Relaxed structures from a DFT study of interstitial H in amorphous In-Ga-Zn oxide (In:Ga:Zn = 3:2:1)

They can include metastable forms and reference structures, such as a clean host or a free molecule. Learned potentials proposed many of the starting structures, and made any amorphous part.

A periodic cell (Ga24HIn36O102Zn12, charge +1), relaxed in r2SCAN:
175
Lattice="13.0751 0 0 0 13.0751 0 0 0 13.0751" pbc="T T T"
O 6.488 3.006 0.072
O 11.692 0.389 0.413
In 7.816 7.457 0.378
In 8.174 1.905 0.58
Zn 2.299 2.735 0.617
In 12.231 2.359 0.69
O 1.106 1.143 0.796
Zn 12.676 7.404 0.805
In 9.345 4.731 0.866
O 4.134 6.068 0.875
O 6.022 8.645 0.9
O 1.002 11.542 0.939
In 7.096 12.122 1.032
O 10.744 11.112 1.139
O 0.505 3.811 1.21
In 5.606 4.485 1.25
O 7.391 5.546 1.255
O 3.171 9.068 1.326
Ga 4.528 7.768 1.511
O 3.486 12.966 1.521
Ga 9.598 9.657 1.731
In 12.597 10.181 1.674
O 9.049 0.436 1.793
O 11.158 8.361 1.831
O 3.959 3.076 1.922
O 6.552 0.834 2.014
Zn 4.684 1.176 2.242
Ga 1.678 12.93 2.151
O 0.71 6.869 2.34
O 7.959 10.803 2.288
O 10.855 5.085 2.389
O 8.502 8.107 2.383
In 10.928 12.892 2.397
O 8.565 3.192 2.465
In 13.019 4.983 2.748
Ga 3.317 10.3 2.76
O 11.732 2.088 2.878
In 6.735 9.16 2.998
O 5.125 10.663 2.974
O 12.879 12.684 3.124
In 10.166 6.998 3.198
O 5.327 7.553 3.222
Zn 10.334 3.414 3.375
O 1.701 1.36 3.461
O 5.48 4.693 3.497
O 2.314 11.656 3.511
In 8.108 1.082 3.571
Ga 3.679 3.958 3.57
O 1.997 4.742 3.64
O 10.051 10.132 3.643
Zn 7.572 4.424 3.713
O 13.001 9.783 3.677
In 2.183 7.024 3.771
O 2.945 8.977 4.026
Ga 12.982 1.35 4.085
Zn 8.625 11.313 4.166
O 4.672 0.662 4.294
O 8.848 5.745 4.269
O 9.871 12.972 4.291
Ga 5.365 6.325 4.614
Ga 11.406 9.466 4.623
In 5.503 11.726 4.694
Ga 2.936 1.173 4.757
In 0.583 11.49 4.787
O 7.407 2.623 4.856
O 12.418 5.021 4.888
O 7.171 9.989 4.914
O 11.145 7.687 4.96
H 0.64 8.423 4.965
O 7.278 12.737 4.977
O 3.611 2.93 5.133
O 3.605 6.12 5.109
O 10.291 2.853 5.229
Zn 1.461 4.245 5.448
O 1.002 7.634 5.414
O 0.314 2.633 5.546
O 12.656 0.208 5.649
In 5.546 2.057 5.744
Ga 3.011 9.568 5.751
Ga 11.797 3.586 5.951
O 6.54 6.179 5.962
O 11.856 10.662 6.003
O 4.234 10.981 6.135
O 2.286 0.372 6.234
In 8.666 6.407 6.233
In 10.723 12.588 6.189
Ga 8.706 2.744 6.253
O 1.524 10.429 6.347
In 12.432 6.603 6.375
Ga 8.008 9.8 6.566
O 3.895 8.365 6.774
O 9.155 11.286 6.905
Zn 0.668 1.173 7.002
O 8.575 4.38 6.959
O 8.924 8.336 6.955
O 8.944 1.135 7.097
O 1.258 5.297 7.058
O 5.522 0.336 7.162
In 3.094 6.466 7.201
In 7.487 12.62 7.237
O 6.187 2.988 7.435
O 10.535 6.322 7.488
In 3.488 12.448 7.576
O 11.72 3.909 7.722
Zn 6.423 4.962 7.659
In -0.001 10.072 7.735
O 6.746 10.612 7.651
O 12.799 7.94 8.01
In 5.009 9.621 7.985
O 4.554 5.355 8.145
O 11.042 12.966 8.265
In 10.525 8.106 8.579
In 0.497 4.004 8.708
In 9.707 4.688 8.711
O 0.512 1.818 8.772
O 7.743 5.926 8.834
O 0.845 11.772 8.804
In 5.445 1.693 8.919
O 11.345 10.03 8.916
O 3.575 10.832 8.911
Zn 9.905 11.329 8.943
O 3.532 0.839 9.026
Ga 9.689 1.067 9.022
O 2.628 7.315 9.094
O 5.604 8.067 9.231
O 8.366 12.742 9.288
O 9.385 2.771 9.492
O 2.452 3.682 9.451
Ga 4.048 4.548 9.696
In 12.597 0.156 9.792
Ga 7.293 7.398 9.773
O 8.835 8.474 9.782
In 0.725 7.331 9.975
Ga 2.051 10.957 9.968
O 5.23 3.289 10.215
Ga 4.099 7.512 10.175
O 0.263 5.34 10.267
In 2.315 1.845 10.357
O 0.98 9.439 10.364
O 10.42 4.948 10.601
O 11.579 7.77 10.614
O 5.991 0.652 10.681
O 10.725 0.837 10.69
Ga 7.303 12.499 10.834
O 7.104 10.662 10.874
O 4.233 5.862 11.022
O 9.962 10.808 10.97
Zn 10.624 2.975 11.093
In 12 9.798 11.097
O 1.097 0.436 11.173
Ga 8.599 9.575 11.258
O 6.989 7.91 11.546
O 3.965 8.746 11.531
O 12.357 11.775 11.538
Ga 10.935 6.33 11.617
O 2.617 11.192 11.707
Zn 5.39 2.242 11.81
O 12.516 3.025 11.766
Ga 0.345 4.613 12.047
O 1.76 7.162 12.066
In 5.707 9.639 12.081
O 3.55 1.641 12.157
In 10.355 12.45 12.237
O 2.181 4.253 12.361
Ga 3.004 5.881 12.431
O 8.219 13.007 12.423
In 2.08 9.236 12.489
In 3.748 12.681 12.572
Ga 0.372 12.799 12.746
O 12.274 5.866 12.813
O 9.571 6.465 12.859
O 5.509 11.59 12.891
O 9.929 2.941 13.047
O 13.059 9.135 12.981
O 8.768 9.358 13.073

A periodic cell (Ga24HIn36O102Zn12, charge +1), relaxed in HSE06:
175
Lattice="13.0751 0 0 0 13.0751 0 0 0 13.0751" pbc="T T T"
O 6.445 2.984 0.115
O 11.683 0.403 0.385
In 7.816 7.453 0.369
In 8.152 1.919 0.609
In 12.223 2.364 0.702
O 1.104 1.163 0.778
Zn 2.212 2.828 0.76
Zn 12.653 7.418 0.838
In 9.331 4.736 0.887
O 4.141 6.08 0.859
O 6.019 8.645 0.884
O 1.014 11.576 0.888
In 7.102 12.122 1.013
O 10.731 11.126 1.15
O 7.375 5.543 1.221
In 5.592 4.497 1.256
O 3.169 9.063 1.31
O 0.462 3.759 1.369
Ga 4.532 7.772 1.509
O 3.484 12.987 1.525
In 12.595 10.242 1.604
Ga 9.606 9.639 1.728
O 9.049 0.471 1.814
O 11.134 8.344 1.829
O 6.552 0.809 2.017
O 3.934 3.114 1.955
Ga 1.673 12.935 2.129
Zn 4.685 1.211 2.225
O 7.958 10.808 2.267
O 10.833 5.087 2.417
O 0.676 6.874 2.398
O 8.483 8.096 2.365
In 10.926 12.914 2.381
O 8.552 3.213 2.47
Ga 3.311 10.275 2.749
In 12.989 5.007 2.818
O 11.694 2.022 2.881
In 6.743 9.166 2.976
O 5.113 10.646 2.97
O 12.88 12.669 3.084
In 10.137 7.005 3.21
O 5.342 7.572 3.209
Zn 10.33 3.381 3.367
O 1.7 1.332 3.466
O 5.479 4.716 3.496
O 2.308 11.635 3.478
In 8.101 1.058 3.581
Ga 3.671 4.013 3.604
O 12.988 9.81 3.564
Zn 7.572 4.436 3.723
O 1.979 4.765 3.688
O 10.029 10.043 3.652
In 2.107 7.067 3.838
O 2.953 8.97 4.035
Ga 12.98 1.308 4.071
Zn 8.648 11.283 4.148
O 4.688 0.679 4.292
O 8.814 5.788 4.29
O 9.887 12.931 4.289
Ga 11.462 9.414 4.549
Ga 5.358 6.357 4.607
In 5.519 11.745 4.641
Ga 2.947 1.166 4.748
In 0.596 11.426 4.729
O 7.409 2.606 4.851
O 12.419 5.001 4.937
O 11.223 7.646 4.925
O 7.166 9.986 4.889
O 7.287 12.723 4.962
O 3.611 2.925 5.125
O 3.607 6.142 5.084
O 10.284 2.846 5.231
O 0.278 2.583 5.532
Zn 1.453 4.19 5.475
O 12.704 0.125 5.616
In 5.545 2.082 5.733
O 1.154 7.473 5.672
H 1.047 8.44 5.743
Ga 3.116 9.614 5.737
Ga 11.788 3.553 5.971
O 6.519 6.192 5.962
O 11.869 10.606 5.959
O 4.241 11.054 6.096
O 2.342 0.357 6.239
Ga 8.7 2.755 6.248
O 1.449 10.18 6.23
In 10.771 12.501 6.152
In 8.627 6.401 6.263
In 12.39 6.565 6.41
Ga 8 9.795 6.536
O 3.96 8.392 6.766
O 8.906 8.333 6.945
O 9.153 11.278 6.864
Zn 0.694 1.119 6.972
O 8.6 4.383 6.959
O 8.885 1.171 7.13
O 1.28 5.189 7.105
O 5.586 0.385 7.161
In 3.021 6.513 7.159
In 7.514 12.614 7.214
O 6.139 3.057 7.401
O 10.511 6.332 7.507
O 6.737 10.616 7.617
In 3.614 12.516 7.572
O 11.72 3.915 7.731
Zn 6.336 5.026 7.662
In 13.042 10.068 7.72
O 12.763 7.942 8.008
In 5.029 9.619 8.023
O 4.461 5.39 8.145
O 11.044 12.974 8.207
In 10.503 8.11 8.585
O 0.523 1.79 8.732
In 0.506 3.96 8.71
In 9.698 4.684 8.713
O 7.713 5.938 8.818
O 0.824 11.739 8.767
In 5.514 1.764 8.907
O 11.324 10.027 8.9
O 3.573 10.863 8.856
Zn 9.911 11.341 8.939
O 3.608 0.898 8.998
Ga 9.692 1.072 8.989
O 2.6 7.375 9.057
O 5.592 8.067 9.254
O 8.405 12.71 9.272
O 9.399 2.77 9.497
O 2.416 3.662 9.564
Ga 4.008 4.548 9.688
In 12.597 0.154 9.752
Ga 7.285 7.398 9.78
O 8.824 8.474 9.786
Ga 2.051 10.945 9.927
In 0.711 7.339 9.955
O 5.238 3.336 10.208
O 0.258 5.349 10.227
Ga 4.061 7.513 10.161
O 0.97 9.444 10.346
In 2.368 1.795 10.364
O 6.111 0.72 10.621
O 10.739 0.819 10.643
O 10.407 4.976 10.591
O 11.57 7.783 10.617
Ga 7.343 12.505 10.821
O 7.115 10.671 10.888
O 4.175 5.869 11.008
O 9.978 10.796 10.983
O 1.071 0.452 11.136
Zn 10.589 2.995 11.108
In 12.006 9.805 11.084
Ga 8.607 9.578 11.262
O 6.992 7.909 11.549
O 3.967 8.773 11.5
O 12.357 11.778 11.521
Ga 10.925 6.343 11.624
O 2.618 11.192 11.664
Zn 5.408 2.242 11.781
O 12.472 3.067 11.811
Ga 0.321 4.647 11.986
O 1.77 7.187 12.025
O 3.603 1.564 12.104
In 5.714 9.632 12.074
In 10.367 12.464 12.203
Ga 2.983 5.895 12.439
O 8.236 12.999 12.431
O 2.109 4.298 12.459
In 2.083 9.242 12.46
In 3.734 12.645 12.6
Ga 0.366 12.833 12.716
O 12.287 5.892 12.802
O 9.565 6.448 12.866
O 5.512 11.584 12.883
O 13.069 9.141 12.974
O 9.879 2.954 13.052
O 8.781 9.338 13.068

A periodic cell (Ga24HIn36O102Zn12, charge +1), relaxed in r2SCAN:
175
Lattice="13.0751 0 0 0 13.0751 0 0 0 13.0751" pbc="T T T"
O 8.892 9.303 0.009
O 6.465 3.015 0.098
O 11.695 0.386 0.4
In 7.841 7.46 0.364
Zn 0.198 7.272 0.5
In 8.153 1.901 0.592
In 12.193 2.375 0.686
O 1.104 1.213 0.785
Zn 2.232 2.871 0.802
O 1.161 11.628 0.814
In 9.334 4.725 0.865
O 4.177 6.089 0.868
O 6.054 8.661 0.865
In 7.057 12.134 1.045
O 7.403 5.561 1.219
O 10.772 11.087 1.162
O 0.434 3.812 1.289
In 5.618 4.494 1.317
O 3.215 9.096 1.284
O 3.534 0.027 1.519
Ga 4.56 7.787 1.5
In 12.723 10.407 1.579
O 9.03 0.423 1.801
Ga 9.588 9.687 1.77
O 11.162 8.144 1.924
O 6.537 0.855 2.021
O 3.909 3.222 2.047
Ga 1.739 12.993 2.114
Zn 4.689 1.337 2.265
O 7.978 10.813 2.269
O 10.772 5.041 2.448
O 0.593 6.941 2.386
O 8.525 8.108 2.381
H 12.022 8.108 2.385
In 10.912 12.91 2.399
O 8.541 3.167 2.47
Ga 3.345 10.281 2.747
In 12.919 5.026 2.782
O 11.686 2.002 2.867
O 5.147 10.683 2.949
In 6.755 9.178 2.988
O 12.894 12.625 3.034
O 5.386 7.58 3.198
In 10.045 6.917 3.322
Zn 10.31 3.332 3.37
O 2.325 11.65 3.429
O 1.673 1.356 3.459
O 5.621 4.692 3.518
O 12.984 9.787 3.519
In 8.085 1.052 3.582
Ga 3.661 4.211 3.737
O 1.832 4.749 3.675
O 10.043 10.07 3.652
Zn 7.591 4.36 3.769
In 2.036 7.057 3.867
O 2.934 8.952 3.977
Ga 12.963 1.312 4.07
Zn 8.633 11.287 4.183
O 4.662 0.704 4.296
O 9.871 12.936 4.295
O 8.76 5.735 4.401
Ga 5.457 6.357 4.584
Ga 11.466 9.437 4.568
Ga 2.928 1.246 4.746
In 0.618 11.437 4.709
In 5.464 11.746 4.683
O 7.403 2.578 4.884
O 12.341 5.014 4.936
O 3.688 5.923 4.852
O 11.295 7.655 4.895
O 7.193 9.961 4.907
O 7.272 12.695 4.962
O 10.264 2.808 5.224
O 3.581 2.979 5.159
O 0.218 2.582 5.535
Zn 1.356 4.184 5.457
O 12.686 0.129 5.591
In 5.513 2.089 5.748
Ga 2.932 9.431 5.742
O 1.397 7.445 5.781
O 11.884 10.624 5.946
Ga 11.733 3.578 5.988
O 6.495 6.255 6.038
O 4.213 10.916 6.089
O 2.311 0.396 6.212
In 10.752 12.542 6.174
Ga 8.7 2.711 6.267
In 12.55 6.645 6.35
O 1.543 10.449 6.321
In 8.604 6.367 6.399
Ga 8.045 9.774 6.547
O 3.996 8.261 6.64
O 9.028 8.341 6.896
O 9.174 11.272 6.887
Zn 0.661 1.131 6.964
O 8.585 4.322 7.008
O 5.543 0.336 7.139
O 8.919 1.116 7.125
O 1.172 5.112 7.128
In 2.906 6.484 7.092
In 7.491 12.587 7.228
O 6.106 3.046 7.433
O 10.594 6.282 7.507
In 3.504 12.413 7.519
O 6.774 10.572 7.636
Zn 6.284 5.015 7.669
In 0.001 10.079 7.682
O 11.629 3.728 7.784
In 5.018 9.575 7.859
O 12.792 7.966 8.017
O 4.398 5.402 8.097
O 11.05 12.955 8.239
In 10.557 8.095 8.555
O 0.527 1.75 8.742
In 0.432 3.912 8.743
In 9.763 4.623 8.713
O 7.725 6.002 8.721
O 3.574 10.763 8.819
O 0.85 11.736 8.788
In 5.45 1.693 8.904
O 11.371 10.036 8.912
Zn 9.907 11.306 8.945
O 3.563 0.78 9.003
Ga 9.688 1.054 9.012
O 2.588 7.396 9.033
O 5.608 8.096 9.212
O 8.391 12.7 9.286
O 2.386 3.648 9.522
O 9.332 2.737 9.551
Ga 3.966 4.543 9.646
Ga 7.311 7.455 9.72
O 8.862 8.517 9.732
In 12.605 0.121 9.763
In 0.701 7.351 9.917
Ga 2.093 10.938 9.918
Ga 4.082 7.516 10.088
O 5.199 3.324 10.165
O 0.293 5.354 10.244
In 2.365 1.79 10.345
O 1.019 9.437 10.422
O 10.458 4.934 10.601
O 11.616 7.767 10.635
O 6.055 0.705 10.665
O 10.746 0.817 10.668
Ga 7.325 12.513 10.834
O 7.135 10.677 10.916
O 4.148 5.875 10.963
O 9.981 10.79 10.982
O 1.118 0.405 11.132
Zn 10.606 2.948 11.103
In 12.014 9.804 11.097
Ga 8.613 9.552 11.273
O 7.067 7.969 11.511
O 3.977 8.684 11.516
Ga 10.961 6.321 11.633
O 2.761 11.2 11.615
O 12.369 11.773 11.561
O 12.523 2.99 11.74
Zn 5.401 2.302 11.778
Ga 0.354 4.574 11.979
In 5.69 9.648 12.043
O 3.59 1.647 12.111
O 1.749 7.187 12.232
In 10.357 12.452 12.218
O 2.16 4.29 12.446
Ga 3.037 5.89 12.448
O 8.226 13.011 12.435
In 2.144 9.327 12.453
In 3.765 12.72 12.581
Ga 0.384 12.888 12.712
O 12.307 5.812 12.803
O 9.573 6.435 12.831
O 5.497 11.585 12.895
O 0.034 9.165 13.027
O 9.937 2.924 13.066

A periodic cell (Ga24HIn36O102Zn12, charge +1), relaxed in HSE06:
175
Lattice="13.0751 0 0 0 13.0751 0 0 0 13.0751" pbc="T T T"
O 9.906 2.942 0.004
O 8.896 9.284 0.005
O 6.443 2.989 0.129
O 11.686 0.396 0.388
In 7.844 7.451 0.354
Zn 0.215 7.279 0.518
In 8.148 1.917 0.621
In 12.178 2.378 0.698
O 1.098 1.242 0.791
O 1.158 11.667 0.795
In 9.335 4.737 0.886
O 4.193 6.083 0.87
O 6.057 8.649 0.854
Zn 2.143 2.958 0.958
In 7.087 12.141 1.023
O 7.4 5.552 1.185
O 10.775 11.087 1.178
In 5.62 4.495 1.319
O 3.22 9.084 1.286
O 0.36 3.797 1.408
O 3.528 0.035 1.519
Ga 4.568 7.782 1.496
In 12.734 10.45 1.553
O 9.027 0.442 1.814
Ga 9.599 9.663 1.763
O 11.11 8.132 1.924
O 6.543 0.834 2.024
O 3.898 3.237 2.071
Ga 1.737 12.999 2.104
O 7.974 10.81 2.247
Zn 4.694 1.34 2.253
O 0.6 6.945 2.409
O 8.501 8.096 2.371
H 11.968 8.157 2.376
In 10.904 12.913 2.39
O 8.538 3.174 2.481
O 10.745 5.057 2.484
In 12.886 5.075 2.835
Ga 3.337 10.254 2.753
O 11.661 1.965 2.873
In 6.757 9.184 2.97
O 5.131 10.66 2.963
O 12.884 12.617 3.015
O 5.389 7.594 3.192
In 10.003 6.929 3.348
Zn 10.31 3.314 3.374
O 2.303 11.623 3.399
O 1.674 1.335 3.467
O 5.631 4.701 3.506
O 12.953 9.796 3.48
In 8.079 1.035 3.588
O 1.829 4.753 3.689
O 10.018 10.028 3.652
Ga 3.661 4.226 3.754
Zn 7.596 4.362 3.786
In 2.032 7.053 3.893
O 2.921 8.945 3.999
Ga 12.959 1.296 4.059
Zn 8.632 11.272 4.166
O 4.671 0.697 4.297
O 9.874 12.915 4.292
O 8.727 5.765 4.435
Ga 11.461 9.426 4.545
Ga 5.46 6.361 4.563
Ga 2.941 1.245 4.742
In 0.611 11.416 4.675
In 5.471 11.748 4.659
O 3.694 5.934 4.83
O 7.411 2.561 4.886
O 11.299 7.649 4.879
O 7.193 9.951 4.888
O 12.34 5.007 4.969
O 7.27 12.683 4.95
O 3.611 2.967 5.146
O 10.261 2.804 5.236
O 0.207 2.567 5.521
Zn 1.334 4.19 5.461
O 12.7 0.1 5.567
In 5.524 2.086 5.738
Ga 2.961 9.484 5.744
O 1.365 7.377 5.79
O 11.88 10.605 5.926
Ga 11.734 3.557 5.997
O 6.467 6.258 6.035
O 4.225 10.943 6.08
In 10.77 12.505 6.149
O 2.349 0.398 6.216
Ga 8.695 2.715 6.275
O 1.514 10.429 6.285
In 8.56 6.363 6.443
In 12.517 6.645 6.358
Ga 8.036 9.769 6.527
O 3.955 8.292 6.681
O 9.168 11.266 6.85
Zn 0.68 1.111 6.936
O 9.004 8.335 6.906
O 8.636 4.323 7.02
O 5.588 0.357 7.133
O 8.882 1.131 7.147
In 2.877 6.505 7.117
O 1.208 5.077 7.151
In 7.508 12.576 7.216
O 6.1 3.076 7.4
O 10.596 6.302 7.52
In 3.576 12.451 7.509
O 6.762 10.567 7.611
Zn 6.225 5.047 7.672
In 13.066 10.074 7.66
O 11.67 3.747 7.786
In 5.013 9.58 7.885
O 12.788 7.973 8.01
O 4.345 5.404 8.12
O 11.059 12.959 8.197
In 10.542 8.102 8.56
O 0.541 1.736 8.713
In 0.475 3.888 8.74
In 9.825 4.61 8.698
O 7.692 6.031 8.686
O 3.573 10.799 8.801
O 0.823 11.702 8.8
In 5.5 1.739 8.884
O 11.369 10.025 8.896
Zn 9.93 11.31 8.936
O 3.617 0.83 8.954
Ga 9.7 1.048 8.993
O 2.572 7.399 9.056
O 5.589 8.1 9.225
O 8.434 12.667 9.27
O 9.383 2.735 9.538
O 2.375 3.628 9.622
In 12.613 0.125 9.739
Ga 3.949 4.537 9.671
Ga 7.303 7.462 9.716
O 8.861 8.509 9.743
In 0.676 7.351 9.895
Ga 2.089 10.916 9.904
Ga 4.067 7.511 10.108
O 5.219 3.347 10.158
O 0.299 5.353 10.219
In 2.418 1.739 10.342
O 1.022 9.418 10.425
O 6.176 0.753 10.593
O 10.762 0.792 10.637
O 10.445 4.962 10.593
O 11.619 7.78 10.638
Ga 7.372 12.511 10.819
O 7.156 10.679 10.93
O 4.117 5.873 10.981
O 10.009 10.774 10.994
O 1.086 0.447 11.12
Zn 10.587 2.969 11.117
In 12.035 9.811 11.091
Ga 8.632 9.552 11.276
O 7.065 7.959 11.509
O 3.991 8.711 11.508
Ga 10.958 6.333 11.638
O 2.734 11.194 11.608
O 12.381 11.774 11.561
Zn 5.447 2.278 11.747
O 12.485 3.022 11.782
Ga 0.342 4.591 11.947
O 3.676 1.533 12.026
In 5.716 9.637 12.047
In 10.379 12.456 12.192
O 1.767 7.195 12.261
In 2.153 9.313 12.445
O 8.252 13.005 12.436
O 2.106 4.311 12.532
Ga 3.026 5.881 12.477
In 3.765 12.662 12.612
Ga 0.38 12.923 12.702
O 12.322 5.835 12.787
O 9.577 6.426 12.838
O 5.517 11.571 12.898
O 0.052 9.178 13.039

A periodic cell (Ga24HIn36O102Zn12, charge -1), relaxed in r2SCAN:
175
Lattice="13.0751 0 0 0 13.0751 0 0 0 13.0751" pbc="T T T"
O 6.41 2.893 0.21
In 7.698 7.382 0.322
Zn 0.192 7.183 0.427
O 11.775 0.317 0.485
In 8.182 1.838 0.649
O 1.728 11.796 0.621
In 12.254 2.32 0.733
Zn 2.354 2.827 0.667
In 9.345 4.708 0.845
O 4.165 6.063 0.834
O 1.136 1.25 0.871
O 5.939 8.611 0.903
O 10.455 11.055 0.911
O 0.503 3.921 0.982
In 6.854 12.044 1.077
O 7.38 5.505 1.207
In 5.588 4.478 1.341
O 3.122 9.061 1.298
O 3.73 0.145 1.629
Ga 4.451 7.736 1.57
Ga 9.409 9.622 1.606
In 12.329 9.854 1.572
O 10.929 8.368 1.71
H 12.94 11.418 1.694
O 9.318 0.597 1.893
Ga 1.913 0.019 2.133
O 6.684 0.787 2.11
O 3.94 3.246 2.076
Zn 4.865 1.469 2.308
O 10.843 5.11 2.343
O 0.482 6.79 2.291
O 7.914 10.804 2.293
O 8.424 8.088 2.374
In 10.932 12.499 2.417
O 8.6 3.231 2.473
Ga 3.31 10.346 2.671
In 13.004 4.783 2.761
O 5.131 10.706 2.906
O 12.068 2.596 2.961
In 6.689 9.132 3.004
In 10.161 6.977 3.124
O 12.806 12.86 3.209
O 5.296 7.568 3.26
Zn 10.338 3.485 3.417
O 2.283 11.686 3.401
O 1.747 1.361 3.538
O 5.648 4.707 3.537
O 10.241 10.315 3.509
In 8.263 1.056 3.629
O 1.785 4.442 3.694
Zn 7.607 4.426 3.714
O 13.064 9.59 3.688
Ga 3.619 4.22 3.816
In 1.251 7.858 3.796
O 2.93 9.057 3.965
Ga 13.017 1.435 4.134
Zn 8.653 11.261 4.177
O 4.736 0.733 4.327
O 8.897 5.739 4.279
O 9.92 12.909 4.355
Ga 5.392 6.324 4.64
Ga 11.409 9.449 4.615
In 5.499 11.827 4.599
In 0.579 11.502 4.689
Ga 3.002 1.278 4.808
O 7.461 2.575 4.874
O 11.207 7.665 4.873
O 7.292 9.913 4.888
O 12.286 4.988 4.982
O 3.7 5.766 5.013
O 7.327 12.677 4.984
O 10.292 2.742 5.219
O 3.706 2.957 5.224
Zn 1.284 4.297 5.492
O 12.731 0.14 5.729
O 0.258 2.588 5.675
O 1.273 7.392 5.75
Ga 3.031 9.569 5.719
In 5.596 2.13 5.774
Ga 11.733 3.534 6.04
O 6.581 6.273 6.002
O 11.866 10.641 5.956
O 4.295 10.978 6.037
In 8.711 6.376 6.247
In 10.784 12.587 6.232
O 2.387 0.41 6.269
Ga 8.729 2.705 6.273
O 1.53 10.441 6.259
In 12.478 6.589 6.399
O 3.998 8.28 6.562
Ga 8.067 9.773 6.565
O 8.645 4.354 6.931
O 9.021 8.326 6.934
O 9.2 11.263 6.921
In 2.911 6.462 6.973
Zn 0.727 1.1 7.053
O 5.6 0.372 7.176
O 8.945 1.116 7.152
O 1.117 5.151 7.192
In 7.519 12.582 7.236
O 6.214 3.057 7.479
O 10.569 6.279 7.513
In 3.624 12.451 7.533
Zn 6.306 5.054 7.638
O 6.783 10.568 7.629
In 0.008 10.05 7.659
O 11.594 3.714 7.833
In 5.056 9.527 7.824
O 12.759 7.951 8.018
O 4.413 5.393 8.064
O 11.045 12.956 8.313
In 10.521 8.08 8.591
In 9.681 4.62 8.724
O 3.545 10.699 8.669
O 0.516 1.716 8.827
In 0.413 3.881 8.784
O 7.718 5.894 8.8
O 0.809 11.716 8.786
In 5.501 1.721 8.945
O 2.583 7.372 8.943
O 11.357 10.019 8.887
Zn 9.921 11.317 8.954
O 3.626 0.748 9.073
Ga 9.676 1.035 9.075
O 5.607 8.028 9.133
O 8.374 12.685 9.317
O 2.42 3.565 9.393
O 9.31 2.72 9.577
Ga 3.96 4.512 9.598
Ga 7.257 7.344 9.768
O 8.794 8.434 9.789
Ga 2.097 10.867 9.812
In 12.602 0.103 9.856
In 0.711 7.28 9.88
Ga 4.07 7.477 10.015
O 5.146 3.293 10.238
O 0.328 5.3 10.295
O 1.004 9.376 10.322
In 2.375 1.772 10.375
O 10.434 4.924 10.58
O 11.564 7.752 10.592
O 6.129 0.75 10.69
O 10.703 0.771 10.745
O 4.151 5.853 10.892
O 7.055 10.656 10.872
Ga 7.314 12.494 10.882
In 12.034 9.785 11.036
O 9.972 10.775 10.959
Zn 10.6 2.949 11.125
O 1.117 0.401 11.212
Ga 8.575 9.6 11.208
O 2.873 11.085 11.43
O 6.829 7.776 11.51
O 3.95 8.611 11.466
Ga 10.897 6.324 11.606
O 12.387 11.727 11.605
O 12.496 2.934 11.741
Zn 5.359 2.224 11.845
In 5.65 9.575 12.046
Ga 0.353 4.504 12.086
O 3.544 1.574 12.175
O 1.761 7.135 12.206
O 2.266 4.211 12.281
In 10.348 12.413 12.295
Ga 3.062 5.851 12.388
In 2.146 9.315 12.396
O 8.159 12.931 12.541
O 12.232 5.802 12.737
In 3.532 12.61 12.698
O 9.49 6.434 12.792
Ga 0.422 12.804 12.804
O 0.057 9.075 12.892
O 5.355 11.501 12.894
O 9.905 2.907 13.041
O 8.543 9.298 13.003
